Relaxed point defects in Pb8Zr5Ti3O24 (Pm)

Each is one defect in a periodic cell, named by the atoms that it adds and removes. Nearby atoms may have rearranged, and its site needn't be the most stable one. Unless it was free, the lattice is the bulk crystal's, which may come from another functional.

N in place of one O atom (NO47Pb16Ti6Zr10, charge -1), loosely relaxed in r2SCAN:
80
Lattice="8.1863 -8.0968 -0.0082 -8.1863 -8.0968 0.0082 -8.0481 0 -8.4191" pbc="T T T"
Pb -8.117 -6.095 -8.404
Pb -8.11 -2.004 -8.411
Pb -12.085 -10.202 -8.206
Pb -3.9 -10.201 -8.213
Pb -12.098 -5.985 -8.209
Pb -3.91 -5.999 -8.228
O -1.731 -10.129 -6.754
O -11.954 -8.092 -6.811
O -3.771 -8.097 -6.819
O -1.713 -6.071 -6.816
O -3.778 -4.055 -6.75
O -3.777 -12.154 -6.748
O -9.9 -10.134 -6.736
O -9.875 -6.069 -6.719
O -5.67 -14.091 -6.612
O -5.648 -10.197 -6.596
O -7.855 -8.112 -6.554
O -5.665 -5.997 -6.591
O -5.645 -2.097 -6.602
O -7.752 -12.11 -6.498
O 0.328 -8.179 -6.524
O -7.747 -4.025 -6.527
Zr -9.904 -12.158 -6.359
Ti -5.908 -12.156 -6.356
Zr -14.059 -8.078 -6.426
Zr -9.94 -8.109 -6.365
Zr -5.864 -8.1 -6.418
Zr -1.745 -8.09 -6.376
Zr -9.914 -4.042 -6.354
Ti -5.897 -4.04 -6.355
O -5.678 -12.145 -4.542
O -5.675 -4.031 -4.54
O -1.731 -12.071 -4.38
O -9.971 -8.167 -4.377
O -5.649 -8.118 -4.415
O -1.785 -8.067 -4.383
O 2.538 -8.099 -4.437
O -1.733 -4.095 -4.378
Pb -4.191 -10.153 -4.111
Pb -4.218 -6.053 -4.105
Pb -4.189 -2.014 -4.108
Pb -4.143 -14.178 -4.036
Pb 0.278 -10.126 -3.954
Pb -7.907 -10.125 -3.942
Pb -7.996 -6.077 -3.888
Pb 0.309 -6.071 -3.946
O 0.436 -12.085 -2.492
O -7.754 -8.159 -2.513
O 0.417 -8.085 -2.525
O 0.419 -4.067 -2.504
O -5.851 -10.15 -2.434
O 2.342 -10.12 -2.439
O -5.883 -6.065 -2.422
O 2.336 -6.066 -2.434
N -1.473 -14.169 -2.291
O -3.935 -12.135 -2.343
O -1.484 -10.095 -2.326
O -3.919 -8.094 -2.301
O 4.252 -8.106 -2.322
O -1.485 -6.075 -2.315
O -3.917 -4.062 -2.341
O -1.489 -2.058 -2.336
Zr -1.892 -12.16 -2.239
Zr -10.089 -8.088 -2.225
Zr -1.899 -8.096 -2.245
Zr -1.881 -4.055 -2.241
Ti -5.922 -12.143 -2.055
Ti -5.916 -8.11 -2.101
Ti 2.263 -8.11 -2.102
Ti -5.921 -4.043 -2.059
O 2.276 -12.137 -0.291
O -5.976 -8.113 -0.301
O 2.211 -8.096 -0.305
O 2.272 -4.048 -0.287
Pb -0.154 -14.178 -0.188
O -1.594 -12.078 -0.203
O 6.628 -8.167 -0.225
O -1.571 -8.089 -0.232
O -1.609 -4.066 -0.215
Pb -0.072 -10.122 -0.007

N in place of one O atom (NO47Pb16Ti6Zr10, charge +1), loosely relaxed in r2SCAN:
80
Lattice="8.1863 -8.0968 -0.0082 -8.1863 -8.0968 0.0082 -8.0481 0 -8.4191" pbc="T T T"
Pb -8.043 -14.168 -8.356
Pb -8.066 -10.079 -8.38
Pb -4.019 -6.046 -8.363
Pb -12.163 -10.159 -8.253
Pb -8.024 -2.009 -8.319
Pb -3.896 -10.206 -8.222
Pb -12.178 -6.025 -8.242
O -9.99 -10.133 -6.863
O -1.793 -10.144 -6.788
O -11.956 -8.004 -6.814
O -5.827 -6.012 -6.755
O -5.829 -14.115 -6.662
O -3.806 -12.286 -6.703
O -3.748 -8.001 -6.726
O -3.811 -4.156 -6.731
O -7.849 -8.333 -6.56
O 0.368 -8.33 -6.585
O -9.716 -6.097 -6.575
O -7.749 -11.997 -6.543
O -5.525 -10.214 -6.474
O -1.429 -6.074 -6.532
O -7.764 -3.867 -6.486
O -5.539 -2.097 -6.494
Ti -5.921 -12.15 -6.369
Zr -9.989 -12.145 -6.438
Zr -9.935 -8.11 -6.354
Zr -5.86 -8.104 -6.42
Zr -1.737 -8.107 -6.375
Zr -9.963 -4.091 -6.382
Ti -5.911 -4.071 -6.412
Zr -14.035 -8.104 -6.321
O -5.698 -4.14 -4.578
O -5.715 -12.192 -4.536
O -1.703 -11.948 -4.381
O -9.913 -8.304 -4.379
O -5.704 -8.028 -4.418
O -1.671 -3.949 -4.41
O -1.529 -8.198 -4.338
O 2.535 -8.1 -4.345
Pb -4.284 -10.216 -4.194
Pb 0.06 -5.901 -4.208
Pb -4.183 -2.181 -4.185
Pb 0.142 -10.336 -4.149
Pb -4.215 -6.053 -4.081
Pb -4.248 -14.125 -4.035
Pb -8.041 -10.131 -4.043
Pb -7.885 -6.08 -3.965
O -1.647 -14.16 -2.504
O 0.389 -12.215 -2.506
O 2.253 -10.158 -2.481
O -5.914 -10.11 -2.47
O -7.804 -8.018 -2.487
O -1.645 -6.1 -2.501
O -5.837 -6.049 -2.385
O 0.387 -4.141 -2.448
O -3.935 -4.004 -2.374
O -3.959 -12.181 -2.309
O -3.973 -8.124 -2.306
Zr -2.037 -8.113 -2.266
O 1.146 -6.904 -2.29
Zr -1.899 -12.143 -2.221
O -1.425 -10.094 -2.246
O 4.365 -8.223 -2.231
Zr -9.991 -8.106 -2.199
N 2.383 -6.111 -2.181
Zr -1.89 -4.06 -2.201
O -1.468 -2.054 -2.247
Ti 2.51 -8.268 -2.093
Ti -5.963 -8.154 -2.101
Ti -5.947 -4.071 -2.05
Ti -5.99 -12.099 -2.016
O 2.265 -12.099 -0.279
O 2.3 -8.361 -0.267
O -5.974 -8.2 -0.3
O -1.48 -7.995 -0.315
O -1.642 -12.293 -0.215
O 6.605 -7.98 -0.203
O -1.683 -4.191 -0.199
O 2.225 -3.856 -0.224
Pb -0.016 -6.085 -0.021

N in place of one O atom (NO47Pb16Ti6Zr10, charge +3), loosely relaxed in r2SCAN:
80
Lattice="8.1863 -8.0968 -0.0082 -8.1863 -8.0968 0.0082 -8.0481 0 -8.4191" pbc="T T T"
Pb -7.976 -5.943 -8.398
Pb -7.972 -14.045 -8.286
Pb -12.187 -5.909 -8.329
Pb -4.028 -5.86 -8.309
Pb -7.983 -1.919 -8.325
Pb -3.921 -10.213 -8.195
Pb -12.088 -10.072 -8.233
Pb -8.014 -10.086 -8.228
O -1.782 -10.113 -6.904
O -10.028 -10.142 -6.842
O -11.939 -7.958 -6.809
O -3.789 -12.231 -6.686
O -3.786 -7.968 -6.722
O -5.933 -5.98 -6.681
O -5.848 -14.073 -6.612
O -7.752 -11.955 -6.593
O -3.817 -4.249 -6.591
O -7.736 -3.805 -6.62
O -5.564 -10.189 -6.524
O 0.381 -8.371 -6.482
O -5.499 -2.071 -6.473
Zr -9.973 -12.148 -6.367
O -7.849 -8.482 -6.438
Zr -9.939 -8.061 -6.391
Zr -1.773 -8.064 -6.427
Zr -13.998 -8.028 -6.423
Zr -5.863 -8.042 -6.38
O -9.53 -6.055 -6.421
O -1.346 -6.066 -6.376
Zr -9.893 -4.023 -6.431
Ti -5.901 -12.082 -6.271
Ti -5.899 -4.028 -6.327
O -5.803 -12.205 -4.46
O -5.796 -4.136 -4.511
O -1.671 -11.942 -4.401
O -1.836 -8.413 -4.403
O -9.906 -8.349 -4.379
O -5.695 -8.038 -4.359
O -1.577 -3.859 -4.37
Pb -3.766 -13.68 -4.344
O 2.714 -8.063 -4.308
Pb -0.018 -10.07 -4.155
Pb -8.082 -9.965 -4.158
Pb -4.13 -2.262 -4.162
Pb -4.031 -9.82 -4.098
Pb -7.972 -5.988 -4.051
Pb 0.164 -5.915 -4.11
Pb -4.099 -6.043 -4.02
N 3.169 -7.305 -3.168
O -1.855 -14.162 -2.7
O -1.723 -6.073 -2.645
O 4.103 -8.17 -2.459
O 0.348 -8.027 -2.495
O -3.989 -12.261 -2.417
O 2.222 -10.302 -2.437
O -7.849 -7.939 -2.43
O 0.497 -4.324 -2.35
O -3.9 -4.052 -2.402
O 0.305 -12.377 -2.318
O -5.942 -10.023 -2.341
O -3.921 -8.149 -2.278
O -5.769 -6.084 -2.317
O -1.615 -10.136 -2.217
Zr -9.974 -8.053 -2.202
Zr -1.861 -4.036 -2.204
O -1.569 -2.012 -2.194
Zr -1.87 -12.145 -2.149
Ti -5.911 -11.824 -2.125
Zr -1.856 -8.065 -2.147
Ti -5.959 -7.998 -2.073
Ti -6.006 -4.111 -2.053
Ti 2.061 -8.494 -1.992
O 2.309 -12.157 -0.284
O 2.385 -3.983 -0.328
O -1.813 -12.423 -0.158
O 2.12 -8.189 -0.22
O -5.998 -8.099 -0.233
O -1.56 -7.909 -0.175
O 6.551 -7.874 -0.218
O -1.712 -4.289 -0.197

N in place of one O atom (NO47Pb16Ti6Zr10, atomic moments summing to 0.7 μB), loosely relaxed in r2SCAN:
80
Lattice="8.1863 -8.0968 -0.0082 -8.1863 -8.0968 0.0082 -8.0481 0 -8.4191" pbc="T T T"
Pb -7.998 -14.074 -8.332
Pb -12.138 -10.074 -8.297
Pb -7.968 -10.067 -8.309
Pb -3.974 -10.128 -8.318
Pb -8.005 -5.991 -8.349
Pb -12.228 -5.946 -8.326
Pb -4.061 -5.942 -8.339
Pb -7.975 -2.008 -8.293
O -9.989 -10.141 -6.856
O -1.8 -10.138 -6.884
O -11.95 -7.982 -6.77
O -3.763 -7.946 -6.78
O -5.881 -6.01 -6.763
O -5.866 -14.108 -6.698
O -3.812 -12.321 -6.65
O -7.726 -11.98 -6.646
O 0.364 -8.402 -6.555
O -3.804 -4.255 -6.639
O -7.736 -3.859 -6.618
O -5.536 -10.201 -6.535
O -7.832 -8.384 -6.54
O -9.559 -6.067 -6.453
O -5.522 -2.103 -6.515
Zr -9.968 -12.14 -6.405
Zr -14.028 -8.08 -6.359
Zr -9.937 -8.084 -6.386
Zr -5.842 -8.085 -6.39
Zr -1.753 -8.096 -6.419
O -1.324 -6.076 -6.412
Zr -9.972 -4.048 -6.373
Ti -5.878 -12.123 -6.322
Ti -5.881 -4.025 -6.333
O -5.8 -12.238 -4.521
O -5.793 -4.191 -4.53
O -1.64 -11.923 -4.392
O -9.921 -8.352 -4.389
O -1.713 -8.353 -4.407
O 2.52 -8.075 -4.385
O -5.683 -8.036 -4.4
O -1.56 -3.919 -4.404
Pb 0.121 -10.064 -4.088
Pb -8.036 -10.029 -4.052
Pb 0.142 -5.926 -4.133
Pb -4.113 -1.938 -4.051
Pb -4.165 -14.09 -4.039
Pb -4.117 -10.035 -4.042
Pb -7.923 -6.024 -4.011
Pb -4.107 -6.007 -4.035
O -1.767 -14.169 -2.626
O -1.719 -6.075 -2.618
O 2.276 -10.208 -2.487
O -5.92 -10.101 -2.466
O -7.8 -7.986 -2.477
O 0.414 -7.991 -2.468
O 0.381 -12.332 -2.39
O -3.904 -12.052 -2.391
O 0.406 -4.201 -2.369
O -3.889 -4.027 -2.428
O 4.294 -8.264 -2.3
O -3.875 -8.227 -2.318
O -5.728 -6.105 -2.34
Zr -1.861 -12.144 -2.213
O -1.46 -10.127 -2.202
Zr -10.049 -8.076 -2.181
Zr -1.842 -8.087 -2.198
N 2.484 -6.075 -2.222
Zr -1.857 -4.04 -2.205
O -1.487 -2.03 -2.226
Ti -5.942 -12.042 -2.058
Ti -5.937 -8.073 -2.122
Ti 2.234 -8.123 -2.118
Ti -5.941 -4.006 -2.118
O 2.364 -12.085 -0.331
O 2.235 -8.318 -0.288
O -5.931 -8.201 -0.3
O 2.347 -3.879 -0.272
O -1.741 -12.403 -0.195
O -1.601 -7.922 -0.207
O 6.575 -7.888 -0.21
O -1.73 -4.273 -0.202

N in place of one O atom (NO47Pb16Ti6Zr10, charge +2, atomic moments summing to 0.7 μB), loosely relaxed in r2SCAN:
80
Lattice="8.1863 -8.0968 -0.0082 -8.1863 -8.0968 0.0082 -8.0481 0 -8.4191" pbc="T T T"
Pb -8.048 -10.049 -8.381
Pb -8.095 -6.062 -8.374
Pb -8.004 -14.186 -8.31
Pb -12.178 -10.117 -8.258
Pb -12.239 -6.031 -8.26
Pb -3.957 -6.032 -8.291
Pb -8.004 -1.993 -8.302
Pb -3.919 -10.204 -8.249
O -10.005 -10.14 -6.879
O -1.789 -10.146 -6.81
O -11.97 -8.003 -6.78
O -3.754 -7.984 -6.756
O -5.841 -6.021 -6.757
O -3.817 -4.188 -6.72
O -5.841 -14.128 -6.639
O -3.818 -12.331 -6.645
O -7.854 -8.354 -6.569
O 0.367 -8.313 -6.586
Zr -9.985 -12.137 -6.454
O -7.751 -12.027 -6.53
O -5.532 -10.229 -6.48
O -9.667 -6.1 -6.498
O -1.447 -6.081 -6.5
O -7.767 -3.878 -6.519
O -5.561 -2.104 -6.528
Zr -9.947 -8.12 -6.363
Zr -5.869 -8.11 -6.439
Zr -1.739 -8.12 -6.371
Zr -9.98 -4.08 -6.394
Ti -5.918 -4.075 -6.409
Ti -5.915 -12.154 -6.33
Zr -14.034 -8.11 -6.258
O -5.714 -4.159 -4.58
O -5.726 -12.231 -4.497
O -1.709 -11.957 -4.388
O -9.914 -8.338 -4.388
O -5.704 -8.031 -4.437
O -1.668 -3.956 -4.416
O -1.564 -8.248 -4.339
O 2.512 -8.117 -4.29
Pb 0.013 -5.837 -4.265
Pb 0.118 -10.346 -4.155
Pb -4.266 -10.15 -4.174
Pb -4.13 -2.235 -4.17
Pb -4.079 -14.015 -4.087
Pb -8.061 -10.103 -4.061
Pb -4.207 -6.049 -4.11
Pb -7.944 -6.078 -4.019
O -1.768 -14.174 -2.594
O 0.368 -12.275 -2.488
O 2.226 -10.205 -2.487
O -5.933 -10.095 -2.467
O -7.821 -7.987 -2.486
O -1.648 -6.111 -2.52
O 0.384 -4.143 -2.452
O -3.957 -12.171 -2.372
O -5.798 -6.071 -2.372
O -3.929 -3.998 -2.395
O -3.976 -8.169 -2.32
Zr -2.042 -8.113 -2.26
O 1.221 -6.842 -2.283
Zr -1.892 -12.146 -2.201
O -1.409 -10.101 -2.231
O 4.369 -8.358 -2.227
Ti 2.533 -8.345 -2.151
Zr -9.989 -8.116 -2.186
N 2.365 -6.131 -2.209
Zr -1.88 -4.071 -2.19
O -1.457 -2.064 -2.236
Ti -5.974 -8.093 -2.106
Ti -5.961 -4.099 -2.06
Ti -6 -12.006 -2.049
O 2.285 -12.133 -0.288
O 2.27 -8.377 -0.317
O -5.968 -8.166 -0.307
O -1.501 -7.995 -0.301
O 2.237 -3.912 -0.267
O -1.688 -12.349 -0.209
O 6.592 -7.955 -0.202
O -1.717 -4.232 -0.186

Sb in place of one Ti atom (O48Pb16SbTi5Zr10, charge +1), loosely relaxed in r2SCAN:
80
Lattice="8.1863 -8.0968 -0.0082 -8.1863 -8.0968 0.0082 -8.0481 0 -8.4191" pbc="T T T"
Pb -8.093 -14.196 -8.384
Pb -8.107 -10.074 -8.41
Pb -8.107 -6.12 -8.411
Pb -8.093 -2.002 -8.388
Pb -12.085 -10.186 -8.184
Pb -3.886 -10.19 -8.234
Pb -12.084 -6.01 -8.183
Pb -3.885 -6.003 -8.236
O -11.958 -8.099 -6.766
O -3.755 -8.099 -6.837
O -3.78 -12.163 -6.708
O -9.883 -10.123 -6.742
O -1.689 -10.131 -6.742
O -9.881 -6.075 -6.736
O -1.689 -6.067 -6.736
O -3.779 -4.036 -6.71
O -5.663 -14.1 -6.557
O -5.666 -10.2 -6.634
O -7.857 -8.1 -6.591
O -5.666 -5.997 -6.635
O -5.662 -2.098 -6.558
O -7.751 -12.146 -6.518
Zr -5.86 -8.098 -6.503
O 0.35 -8.099 -6.503
O -7.751 -4.051 -6.518
Zr -9.914 -12.144 -6.361
Ti -5.911 -12.125 -6.383
Zr -1.746 -8.099 -6.364
Zr -9.915 -4.053 -6.362
Ti -5.912 -4.07 -6.385
Zr -14.037 -8.099 -6.345
Zr -9.937 -8.099 -6.335
O -5.682 -12.115 -4.546
O -5.661 -8.096 -4.473
O -5.682 -4.084 -4.548
O -1.736 -12.179 -4.368
O -1.84 -8.107 -4.377
O -1.737 -4.011 -4.367
O -9.873 -8.107 -4.349
O 2.527 -8.102 -4.321
Pb -4.131 -13.896 -4.181
Pb -4.134 -2.297 -4.183
Pb -4.197 -10.047 -4.115
Pb -4.195 -6.143 -4.114
Pb 0.233 -10.206 -3.987
Pb 0.236 -5.987 -3.987
Pb -7.915 -10.096 -3.946
Pb -7.915 -6.097 -3.945
O 0.397 -8.098 -2.575
O 0.417 -12.139 -2.489
O 2.331 -10.127 -2.49
O -7.759 -8.098 -2.474
O 2.335 -6.074 -2.493
O 0.417 -4.063 -2.489
O -3.925 -12.185 -2.362
O -5.856 -10.131 -2.394
O -5.854 -6.068 -2.395
O -3.925 -4.011 -2.361
O -1.494 -14.17 -2.311
O -1.529 -10.13 -2.336
O -3.933 -8.101 -2.303
Sb 2.328 -8.1 -2.277
O -1.534 -6.068 -2.345
O -1.489 -2.028 -2.303
Zr -1.878 -12.151 -2.208
Zr -10.065 -8.098 -2.221
Zr -1.896 -8.098 -2.243
O 4.285 -8.104 -2.236
Zr -1.878 -4.048 -2.208
Ti -5.931 -12.097 -2.042
Ti -5.918 -8.097 -2.034
Ti -5.931 -4.098 -2.04
O 2.279 -12.165 -0.276
O 2.201 -8.101 -0.339
O 2.28 -4.033 -0.278
O -1.627 -12.148 -0.202
O -5.979 -8.097 -0.243
O -1.582 -8.096 -0.237
O 6.658 -8.098 -0.229
O -1.627 -4.056 -0.202

Sb in place of one Ti atom (O48Pb16SbTi5Zr10, charge -1), loosely relaxed in r2SCAN:
80
Lattice="8.1863 -8.0968 -0.0082 -8.1863 -8.0968 0.0082 -8.0481 0 -8.4191" pbc="T T T"
Pb -4.011 -10.331 -8.353
Pb -7.965 -14.23 -8.306
Pb -8.012 -10.266 -8.334
Pb -12.228 -10.225 -8.339
Pb -12.119 -6.085 -8.322
Pb -7.97 -6.126 -8.331
Pb -3.957 -6.074 -8.327
Pb -7.981 -2.129 -8.304
O -1.748 -6.052 -6.852
O -10.098 -6.048 -6.869
O -5.897 -10.156 -6.768
O -3.76 -8.259 -6.836
O -11.934 -8.242 -6.849
O -7.734 -12.275 -6.669
O -3.81 -11.91 -6.659
O -5.875 -2.096 -6.71
O -5.546 -14.081 -6.584
O -7.743 -4.252 -6.615
O -3.798 -3.806 -6.621
O -9.53 -10.106 -6.468
O 0.365 -7.832 -6.451
Ti -5.879 -12.154 -6.357
Zr -9.961 -12.137 -6.395
O -1.355 -10.132 -6.433
Zr -14.013 -8.118 -6.398
Zr -9.927 -8.092 -6.39
Zr -5.851 -8.098 -6.411
Zr -1.761 -8.122 -6.416
O -7.85 -7.719 -6.44
O -5.437 -5.968 -6.389
Zr -9.95 -4.059 -6.375
Ti -5.863 -4.113 -6.321
O -5.816 -11.984 -4.565
O 2.672 -8.142 -4.459
O -5.789 -4.029 -4.531
O -1.683 -12.405 -4.395
O -5.631 -8.197 -4.394
O -9.989 -7.786 -4.396
O -1.899 -7.824 -4.431
O -1.685 -4.216 -4.41
Pb -3.989 -14.221 -4.103
Pb -4.057 -6.202 -4.081
Pb 0.068 -6.152 -4.135
Pb -7.997 -6.133 -4.06
Pb -4.077 -2.268 -4.119
Pb -7.88 -10.204 -4.03
Pb -4.097 -10.158 -4.037
Pb 0.318 -10.233 -4.006
O 0.242 -8.147 -2.672
O -1.723 -10.149 -2.609
O 2.168 -5.964 -2.566
O -1.848 -2.012 -2.621
O 2.453 -10.437 -2.532
O -7.784 -8.259 -2.546
O -3.9 -12.256 -2.401
O 0.366 -12.058 -2.412
O -5.735 -10.159 -2.355
O -5.928 -6.158 -2.446
O -3.88 -4.22 -2.41
O 0.35 -3.849 -2.386
O -3.905 -8.052 -2.28
O -1.333 -14.159 -2.152
Zr -1.85 -12.178 -2.214
Zr -9.965 -8.105 -2.185
Zr -1.852 -8.13 -2.194
O 4.482 -7.564 -2.214
O -1.536 -6.072 -2.237
Zr -1.859 -4.051 -2.207
Ti -5.946 -12.175 -2.113
Ti -5.924 -8.106 -2.139
Sb 2.283 -8.026 -2.12
Ti -5.939 -4.16 -2.113
O 2.373 -12.219 -0.304
O -5.984 -8.052 -0.308
O 2.332 -4.171 -0.323
O -1.734 -11.906 -0.2
O -1.538 -8.255 -0.209
O 6.676 -8.282 -0.199
O -1.805 -3.774 -0.193
O 2.1 -7.536 -0.066

Sb in place of one Ti atom (O48Pb16SbTi5Zr10, atomic moments summing to 0.9 μB), loosely relaxed in r2SCAN:
80
Lattice="8.1863 -8.0968 -0.0082 -8.1863 -8.0968 0.0082 -8.0481 0 -8.4191" pbc="T T T"
Pb -7.973 -14.23 -8.309
Pb -4.007 -10.314 -8.334
Pb -12.235 -10.247 -8.328
Pb -7.998 -10.241 -8.321
Pb -7.949 -6.175 -8.327
Pb -12.124 -6.085 -8.3
Pb -3.984 -6.113 -8.334
Pb -7.982 -2.124 -8.309
O -10.033 -6.058 -6.886
O -1.767 -6.053 -6.881
O -11.943 -8.224 -6.796
O -3.76 -8.229 -6.799
O -5.879 -10.184 -6.721
O -5.876 -2.086 -6.696
O -5.537 -14.09 -6.557
O -7.731 -12.3 -6.648
O -3.805 -11.958 -6.647
O -7.738 -4.225 -6.627
O -3.807 -3.826 -6.609
O -9.535 -10.115 -6.453
O -7.835 -7.764 -6.491
O 0.368 -7.819 -6.491
O -5.51 -5.98 -6.496
Zr -9.966 -12.147 -6.399
O -1.364 -10.126 -6.431
Zr -14.015 -8.118 -6.372
Zr -9.931 -8.101 -6.387
Zr -5.842 -8.123 -6.4
Zr -1.757 -8.11 -6.417
Zr -9.948 -4.064 -6.391
Ti -5.881 -12.16 -6.333
Ti -5.876 -4.095 -6.322
O -5.796 -12.025 -4.534
O -5.797 -3.985 -4.518
O -1.649 -12.385 -4.401
O -5.658 -8.16 -4.394
O 2.57 -8.128 -4.386
O -9.936 -7.8 -4.393
O -1.838 -7.805 -4.422
O -1.668 -4.234 -4.409
Pb -4.026 -14.124 -4.102
Pb 0.23 -10.248 -4.075
Pb -4.081 -6.2 -4.065
Pb -8.026 -6.144 -4.064
Pb 0.066 -6.131 -4.135
Pb -4.032 -2.294 -4.108
Pb -7.9 -10.183 -4.026
Pb -4.099 -10.153 -4.031
O -1.752 -10.135 -2.641
O 0.294 -8.204 -2.63
O -1.789 -2.02 -2.638
O -7.792 -8.229 -2.505
O 2.234 -5.984 -2.549
O -3.891 -12.23 -2.428
O 0.383 -12.004 -2.401
O 2.502 -10.222 -2.419
O -5.917 -6.095 -2.425
O -3.883 -4.135 -2.447
O 0.362 -3.862 -2.386
O -5.731 -10.128 -2.344
O -3.899 -8.007 -2.297
O 4.365 -7.799 -2.267
O -1.429 -14.164 -2.177
Zr -1.848 -12.161 -2.205
Zr -9.993 -8.114 -2.191
Zr -1.854 -8.123 -2.193
Sb 2.292 -8.089 -2.238
O -1.506 -6.073 -2.212
Zr -1.84 -4.059 -2.202
Ti -5.949 -12.167 -2.113
Ti -5.934 -8.098 -2.116
Ti -5.939 -4.126 -2.112
O 2.381 -12.204 -0.322
O -5.966 -8.027 -0.29
O 2.358 -4.131 -0.324
O -1.739 -11.895 -0.2
O -1.551 -8.266 -0.212
O 6.634 -8.283 -0.211
O 2.18 -7.794 -0.201
O -1.79 -3.777 -0.196

In in place of one Zr atom (InO48Pb16Ti6Zr9, charge -1), loosely relaxed in r2SCAN:
80
Lattice="8.1863 -8.0968 -0.0082 -8.1863 -8.0968 0.0082 -8.0481 0 -8.4191" pbc="T T T"
Pb -8.1 -6.139 -8.402
Pb -8.103 -1.973 -8.387
Pb -12.099 -10.189 -8.214
Pb -3.881 -10.189 -8.239
Pb -12.079 -5.999 -8.231
Pb -3.903 -5.995 -8.222
O -3.782 -12.128 -6.794
O -11.948 -8.139 -6.814
O -3.763 -8.109 -6.827
O -9.946 -6.07 -6.804
O -1.718 -6.07 -6.789
O -5.703 -10.19 -6.671
O -9.832 -10.121 -6.699
O -1.699 -10.128 -6.705
O -3.766 -4.025 -6.748
O -5.638 -14.101 -6.61
O -5.603 -5.995 -6.565
O -5.676 -2.104 -6.621
O -7.745 -12.185 -6.513
O 0.335 -8.134 -6.543
O -7.85 -7.963 -6.534
O -7.745 -4.088 -6.487
Zr -9.915 -12.145 -6.352
Ti -5.903 -12.141 -6.423
Zr -14.045 -8.082 -6.404
Zr -9.928 -8.096 -6.358
Zr -5.86 -8.115 -6.424
Zr -1.742 -8.091 -6.366
Zr -9.908 -4.055 -6.372
Ti -5.893 -4.045 -6.352
O -5.658 -12.12 -4.602
O -5.647 -4.031 -4.537
O -1.822 -12.254 -4.411
O -5.652 -8.122 -4.425
O 2.52 -8.139 -4.424
O -9.969 -8.048 -4.369
O -1.791 -8.007 -4.377
O -1.737 -4.126 -4.372
Pb -4.152 -14.002 -4.09
Pb -4.205 -6.07 -4.138
Pb -4.191 -1.995 -4.088
Pb -4.16 -10.201 -4.038
Pb 0.267 -6.062 -3.957
Pb -7.864 -10.123 -3.935
Pb 0.317 -10.115 -3.927
Pb -7.942 -6.063 -3.939
O 0.464 -12.143 -2.551
O -7.769 -8.125 -2.516
O 0.418 -8.099 -2.528
O 2.303 -6.059 -2.454
O 0.415 -4.041 -2.525
O -4.003 -12.16 -2.4
O -5.875 -10.142 -2.425
O -1.496 -10.091 -2.356
O 2.334 -10.133 -2.43
O -5.855 -6.077 -2.437
O -1.513 -2.032 -2.382
O -1.464 -14.205 -2.258
In -1.859 -12.145 -2.261
O -3.916 -8.119 -2.29
O 4.269 -8.107 -2.298
O -1.48 -6.07 -2.279
O -3.907 -4.058 -2.319
Zr -10.087 -8.104 -2.23
Zr -1.901 -8.097 -2.242
Zr -1.871 -4.049 -2.231
Ti -5.917 -8.086 -2.101
Ti 2.276 -8.051 -2.118
Ti -5.901 -4.052 -2.067
Ti -5.926 -12.146 -2.024
O 2.242 -12.171 -0.295
O -5.968 -8.114 -0.305
O 2.213 -8.02 -0.317
O 2.26 -4.069 -0.259
O -1.537 -12.115 -0.173
O 6.611 -8.159 -0.237
O -1.56 -8.12 -0.232
O -1.6 -4 -0.22
Pb -0.101 -14.108 -0.055
Pb -0.1 -10.174 -0.061

In in place of one Zr atom (InO48Pb16Ti6Zr9, charge +1), loosely relaxed in r2SCAN:
80
Lattice="8.1863 -8.0968 -0.0082 -8.1863 -8.0968 0.0082 -8.0481 0 -8.4191" pbc="T T T"
Pb -7.928 -13.985 -8.394
Pb -7.917 -2.216 -8.381
Pb -8.107 -10.119 -8.341
Pb -8.109 -6.08 -8.346
Pb -12.086 -10.191 -8.19
Pb -3.974 -10.197 -8.217
Pb -12.084 -6.003 -8.192
Pb -3.976 -6.002 -8.221
O -1.706 -10.06 -6.903
O -1.709 -6.139 -6.915
O -3.752 -8.1 -6.811
O 0.267 -8.097 -6.769
O -3.81 -12.113 -6.707
O -9.888 -10.162 -6.658
O -11.983 -8.102 -6.72
O -9.893 -6.036 -6.672
O -3.812 -4.082 -6.708
O -5.714 -14.088 -6.632
O -5.695 -10.195 -6.575
O -7.851 -8.096 -6.591
O -5.692 -6.003 -6.572
O -5.721 -2.11 -6.638
O -7.765 -12.162 -6.528
Zr -14.103 -8.099 -6.454
O -7.764 -4.042 -6.529
Zr -9.946 -12.198 -6.368
Zr -9.952 -8.099 -6.376
Zr -9.945 -4.002 -6.367
Ti -5.903 -12.145 -6.329
Zr -5.876 -8.099 -6.342
Zr -1.75 -8.098 -6.257
Ti -5.901 -4.054 -6.328
O -5.727 -12.152 -4.514
O 2.413 -8.1 -4.471
O -5.725 -4.045 -4.514
O -1.716 -12.039 -4.382
O -9.858 -8.084 -4.41
O -1.721 -4.181 -4.384
O -5.788 -8.1 -4.331
O -1.718 -8.092 -4.339
Pb -4.235 -14.248 -4.056
Pb -4.213 -10.236 -4.085
Pb -4.208 -5.958 -4.085
Pb -4.231 -1.947 -4.05
Pb -8.005 -10.152 -3.955
Pb -8.015 -6.044 -3.956
Pb 0.274 -10.174 -3.913
Pb 0.263 -6.022 -3.914
O 0.391 -12.193 -2.465
O 0.374 -8.103 -2.456
O 0.388 -3.999 -2.469
O -1.629 -14.143 -2.372
O -3.947 -12.114 -2.361
O 2.278 -10.15 -2.41
O -5.842 -10.13 -2.399
In -10.21 -8.097 -2.359
O -7.75 -8.103 -2.398
O 4.126 -8.097 -2.379
O -5.843 -6.071 -2.398
O 2.274 -6.049 -2.413
O -3.946 -4.089 -2.359
O -1.646 -2.054 -2.4
O -1.497 -10.122 -2.307
O -3.859 -8.101 -2.345
O -1.492 -6.077 -2.295
Zr -1.917 -12.146 -2.214
Zr -1.826 -8.099 -2.186
Zr -1.916 -4.052 -2.213
Ti -5.936 -12.137 -2.056
Ti -5.72 -8.095 -2.109
Ti -5.935 -4.06 -2.052
Ti 2.204 -8.096 -2.039
O -8.491 -8.106 -1.091
O 2.264 -12.14 -0.278
O -5.813 -8.098 -0.315
O 2.204 -8.095 -0.254
O 2.262 -4.06 -0.282
O -1.643 -12.094 -0.202
O -1.644 -8.105 -0.183
O -1.641 -4.093 -0.203
